Relaxed crystal structures

ScSe2 (C2/m), relaxed in r2SCAN:
{"group": "C2/m", "cell": {"a": 14.258, "b": 3.891, "c": 5.368, "beta": 99.61}, "sites": [["Sc", "4i", 0.1761, 0, 0.2168], ["Se", "4i", 0.1872, 0, 0.7228], ["Se", "4i", 0.459, 0, 0.7884]]}

Sc2OH4 (R3m), relaxed in r2SCAN:
{"group": "R3m", "cell": {"a": 3.382, "c": 17.461}, "sites": [["Sc", "3a", 0, 0, 0], ["Sc", "3a", 0, 0, 0.4981], ["O", "3a", 0, 0, 0.1238], ["H", "3a", 0, 0, 0.3792], ["H", "3a", 0, 0, 0.6508], ["H", "3a", 0, 0, 0.8793], ["H", "3a", 0, 0, 0.2717]]}

ScZnCH (R-3m), relaxed in r2SCAN:
{"group": "R-3m", "cell": {"a": 3.444, "c": 25.322}, "sites": [["Sc", "6c", 0, 0, 0.3924], ["Zn", "6c", 0, 0, 0.1981], ["C", "6c", 0, 0, 0.1053], ["H", "6c", 0, 0, 0.3101]]}

MgScNH2 (P3m1), relaxed in r2SCAN:
{"group": "P3m1", "cell": {"a": 3.248, "c": 5.318}, "sites": [["N", "1a", 0, 0, 0], ["Sc", "1b", "1/3", "2/3", 0.2067], ["Mg", "1c", "2/3", "1/3", 0.7649], ["H", "1c", "2/3", "1/3", 0.369], ["H", "1b", "1/3", "2/3", 0.596]]}

LiZnScN2 (P3m1), relaxed in r2SCAN:
{"group": "P3m1", "cell": {"a": 3.29, "c": 5.435}, "sites": [["Sc", "1a", 0, 0, 0], ["N", "1b", "1/3", "2/3", 0.2175], ["N", "1c", "2/3", "1/3", 0.7517], ["Zn", "1b", "1/3", "2/3", 0.6013], ["Li", "1c", "2/3", "1/3", 0.3422]]}

Mg2ScN2H (R3m), relaxed in r2SCAN:
{"group": "R3m", "cell": {"a": 3.201, "c": 23.475}, "sites": [["Sc", "3a", 0, 0, 0], ["N", "3a", 0, 0, 0.3908], ["N", "3a", 0, 0, 0.6132], ["Mg", "3a", 0, 0, 0.7642], ["Mg", "3a", 0, 0, 0.2345], ["H", "3a", 0, 0, 0.8457]]}

Mg2ScN2H (P-3m1), relaxed in r2SCAN:
{"group": "P-3m1", "cell": {"a": 3.18, "c": 7.638}, "sites": [["Sc", "1a", 0, 0, 0], ["N", "2d", "1/3", "2/3", 0.1709], ["Mg", "2d", "2/3", "1/3", 0.303], ["H", "1b", 0, 0, 0.5]]}

ScCuZnP2 (P3m1), relaxed in r2SCAN:
{"group": "P3m1", "cell": {"a": 3.852, "c": 6.318}, "sites": [["Sc", "1a", 0, 0, 0], ["P", "1b", "1/3", "2/3", 0.2265], ["P", "1c", "2/3", "1/3", 0.7409], ["Zn", "1b", "1/3", "2/3", 0.6067], ["Cu", "1c", "2/3", "1/3", 0.3455]]}

Li2CuScN2 (R-3m), relaxed in PBEsol:
{"group": "R-3m", "cell": {"a": 3.359, "c": 18.687}, "sites": [["Sc", "3a", 0, 0, 0], ["Cu", "3b", 0, 0, 0.5], ["N", "6c", 0, 0, 0.3986], ["Li", "6c", 0, 0, 0.2383]]}

Li2CuScN2 (P-4m2), relaxed in PBEsol:
{"group": "P-4m2", "cell": {"a": 3.531, "c": 4.918}, "sites": [["Sc", "1a", 0, 0, 0], ["Li", "1b", 0.5, 0.5, 0], ["Cu", "1c", 0.5, 0.5, 0.5], ["Li", "1d", 0, 0, 0.5], ["N", "2g", 0, 0.5, 0.2334]]}

LiScBeP2 (P3m1), relaxed in r2SCAN:
{"group": "P3m1", "cell": {"a": 3.781, "c": 6.193}, "sites": [["Sc", "1a", 0, 0, 0], ["P", "1b", "1/3", "2/3", 0.24], ["P", "1c", "2/3", "1/3", 0.7355], ["Be", "1b", "1/3", "2/3", 0.6098], ["Li", "1c", "2/3", "1/3", 0.3602]]}

LiScCoSb (F-43m), relaxed in r2SCAN:
{"group": "F-43m", "cell": {"a": 6.215}, "sites": [["Sc", "4a", 0, 0, 0], ["Sb", "4b", 0.5, 0.5, 0.5], ["Co", "4c", 0.25, 0.25, 0.25], ["Li", "4d", 0.75, 0.75, 0.75]]}

LiScRhSb (F-43m), relaxed in r2SCAN:
{"group": "F-43m", "cell": {"a": 6.406}, "sites": [["Sc", "4a", 0, 0, 0], ["Sb", "4b", 0.5, 0.5, 0.5], ["Rh", "4c", 0.25, 0.25, 0.25], ["Li", "4d", 0.75, 0.75, 0.75]]}

LiScRhBi (F-43m), relaxed in r2SCAN:
{"group": "F-43m", "cell": {"a": 6.539}, "sites": [["Sc", "4a", 0, 0, 0], ["Bi", "4b", 0.5, 0.5, 0.5], ["Rh", "4c", 0.25, 0.25, 0.25], ["Li", "4d", 0.75, 0.75, 0.75]]}

LiScRhBi (F-43m), relaxed in PBEsol:
{"group": "F-43m", "cell": {"a": 6.492}, "sites": [["Sc", "4a", 0, 0, 0], ["Bi", "4b", 0.5, 0.5, 0.5], ["Rh", "4c", 0.25, 0.25, 0.25], ["Li", "4d", 0.75, 0.75, 0.75]]}
